Relaxed surfaces of BaPt3Zn2 (Cmcm)

Miller indices refer to the conventional cell with roughly a = 10.6 Å, b = 8.3 Å, c = 5.3 Å. A slab's termination, or an adsorbate's site, needn't be the most stable one. Unless it was free, the lattice is the bulk crystal's, which may come from another functional.

A (110) slab (4 Ba, 12 Pt and 8 Zn atoms), relaxed in r2SCAN+rVV10 with the first 8 atoms held:
24
Lattice="5.3908 0 0 0 6.73 0 0 0 27.8681" pbc="T T F"
Ba 4.043 2.561 12.184
Pt 1.348 4.59 13.14
Pt 4.043 5.541 13.456
Ba 1.348 0.84 14.412
Zn 0 4.22 15.244
Zn 2.695 4.22 15.244
Pt 4.043 2.277 16.134
Pt 4.043 6.251 16.12
Ba 1.348 5.921 8.039
Zn 2.733 2.545 8.843
Zn 5.353 2.545 8.843
Pt 4.043 0.55 9.555
Pt 4.043 4.551 9.555
Pt 1.348 1.12 10.474
Pt 1.348 3.914 10.459
Zn 2.709 5.925 11.357
Zn 5.377 5.925 11.357
Pt 1.348 2.773 16.884
Pt 1.348 5.468 17.098
Zn 0.004 0.85 17.83
Zn 2.691 0.85 17.83
Ba 4.043 4.132 18.87
Pt 1.348 6.564 19.659
Pt 4.043 0.305 19.872

A (100) slab (4 Ba, 12 Pt and 8 Zn atoms), relaxed in r2SCAN+rVV10 with the first 12 atoms held:
24
Lattice="5.3908 0 0 0 8.2278 0 0 0 24.3101" pbc="T T F"
Zn 0 4.114 10.042
Zn 2.695 4.114 10.042
Pt 1.348 1.892 10.09
Pt 4.043 6.336 10.09
Pt 4.043 2.222 11.036
Pt 1.348 6.005 11.036
Zn 0 0 11.084
Zn 2.695 0 11.084
Pt 4.043 0.548 13.226
Ba 1.348 2.707 13.226
Ba 4.043 5.521 13.226
Pt 1.348 7.68 13.226
Pt 1.348 3.748 7.876
Pt 4.043 4.479 7.876
Ba 4.043 1.562 8.042
Ba 1.348 6.666 8.042
Zn 0 0 15.389
Zn 2.695 0 15.389
Pt 4.043 2.155 15.613
Pt 1.348 6.073 15.613
Pt 1.348 2.045 16.091
Pt 4.043 6.183 16.091
Zn 0 4.114 16.438
Zn 2.695 4.114 16.438

A (310) slab (8 Ba, 24 Pt and 16 Zn atoms), relaxed in r2SCAN+rVV10 with the first 16 atoms held:
48
Lattice="5.3908 0 0 0 13.442 0 0 0 28.7833" pbc="T T F"
Pt 1.348 5.09 12.16
Ba 1.348 10.483 12.218
Pt 1.348 0.938 12.921
Pt 4.043 8.501 13.073
Pt 1.348 7.495 13.508
Pt 4.043 1.617 13.659
Ba 4.043 5.513 14.363
Pt 4.043 10.906 14.42
Zn 0 13.037 14.583
Zn 2.695 13.037 14.583
Zn 0 8.847 15.257
Zn 2.695 8.847 15.257
Pt 1.348 10.978 15.421
Ba 1.348 2.929 15.478
Pt 1.348 6.825 16.182
Pt 4.043 0.947 16.333
Zn 2.766 1.202 8.247
Zn 5.32 1.202 8.247
Pt 4.043 12.474 8.15
Pt 1.348 12.579 8.601
Zn 0.012 10.46 8.728
Zn 2.684 10.46 8.728
Ba 1.348 4.71 9.078
Pt 4.043 2.783 9.691
Pt 1.348 8.637 9.811
Pt 4.043 8.954 10.18
Pt 1.348 1.518 10.269
Ba 4.043 13.087 11.136
Pt 4.043 5.003 11.262
Zn 2.703 7.14 11.346
Zn 5.383 7.14 11.346
Zn 0.002 2.936 11.959
Zn 2.694 2.936 11.959
Pt 1.348 13.31 16.789
Pt 4.043 7.683 17.1
Pt 4.043 3.365 17.566
Ba 4.043 11.435 17.587
Zn 2.722 5.511 17.815
Zn 5.364 5.511 17.815
Zn 0.021 1.336 18.473
Zn 2.675 1.336 18.473
Pt 1.348 3.482 18.689
Ba 1.348 8.714 18.821
Pt 1.348 12.934 19.567
Pt 4.043 6.563 19.741
Pt 1.348 5.973 19.949
Pt 4.043 13.29 19.995
Ba 4.043 3.648 20.697

A (010) slab (6 Ba, 18 Pt and 12 Zn atoms), relaxed in r2SCAN+rVV10 with the first 12 atoms held:
36
Lattice="5.3908 0 0 0 10.6525 0 0 0 27.2827" pbc="T T F"
Ba 1.348 5.326 12.014
Pt 4.043 3.136 12.498
Pt 4.043 7.516 12.498
Pt 1.348 2.19 12.829
Pt 1.348 8.463 12.829
Ba 4.043 0 13.314
Pt 4.043 5.326 14.173
Zn 0 3.184 14.721
Zn 2.695 3.184 14.721
Zn 0 7.469 14.721
Zn 2.695 7.469 14.721
Pt 1.348 5.326 15.269
Ba 1.348 0 7.885
Pt 4.043 2.411 8.502
Ba 4.043 5.326 8.454
Pt 4.043 8.241 8.502
Pt 1.348 2.964 8.627
Pt 1.348 7.689 8.627
Pt 4.043 0 10.019
Zn 0.001 2.128 10.612
Zn 2.695 2.128 10.612
Zn 0.001 8.525 10.612
Zn 2.695 8.525 10.612
Pt 1.348 0 11.177
Ba 1.348 0 15.902
Pt 4.043 2.395 16.711
Pt 4.043 8.258 16.711
Pt 1.348 2.918 16.92
Pt 1.348 7.734 16.92
Ba 4.043 5.326 17.528
Zn 0.016 1.661 18.677
Zn 2.68 1.661 18.677
Zn 0.016 8.991 18.677
Zn 2.68 8.991 18.677
Pt 4.043 0 19.931
Pt 1.348 0 19.958

A (110) slab (8 Ba, 24 Pt and 16 Zn atoms), relaxed in r2SCAN+rVV10 with the first 16 atoms held:
48
Lattice="5.3908 0 0 0 13.4601 0 0 0 29.1401" pbc="T T F"
Zn 0 0.881 12.624
Zn 2.695 0.881 12.624
Zn 0 7.611 12.624
Zn 2.695 7.611 12.624
Ba 4.043 4.261 13.456
Ba 4.043 10.991 13.456
Pt 1.348 6.29 14.412
Pt 1.348 13.021 14.412
Pt 4.043 0.512 14.728
Pt 4.043 7.242 14.728
Ba 1.348 2.541 15.684
Ba 1.348 9.271 15.684
Zn 0 5.921 16.516
Zn 2.695 5.921 16.516
Zn 0 12.651 16.516
Zn 2.695 12.651 16.516
Pt 1.348 11.219 7.981
Pt 4.043 11.701 8.145
Ba 1.348 0.665 9.054
Ba 1.348 7.894 9.138
Zn 2.754 4.259 10.093
Zn 5.332 4.259 10.093
Zn 0 10.974 10.089
Zn 2.695 10.974 10.089
Pt 4.043 6.275 10.839
Pt 4.043 13.039 10.784
Pt 4.043 2.276 10.889
Pt 4.043 9.014 10.959
Pt 1.348 2.743 11.552
Pt 1.348 5.708 11.569
Pt 1.348 9.56 11.778
Pt 1.348 12.3 11.813
Pt 4.043 7.963 17.327
Pt 4.043 10.703 17.362
Pt 4.043 1.094 17.572
Pt 4.043 4.059 17.588
Pt 1.348 11.248 18.181
Pt 1.348 0.527 18.301
Pt 1.348 4.527 18.251
Pt 1.348 7.224 18.356
Zn 0.059 2.543 19.047
Zn 2.637 2.543 19.047
Zn 0 9.289 19.051
Zn 2.696 9.289 19.051
Ba 4.043 12.368 20.002
Ba 4.043 6.137 20.086
Pt 1.348 8.561 20.995
Pt 4.043 9.044 21.159
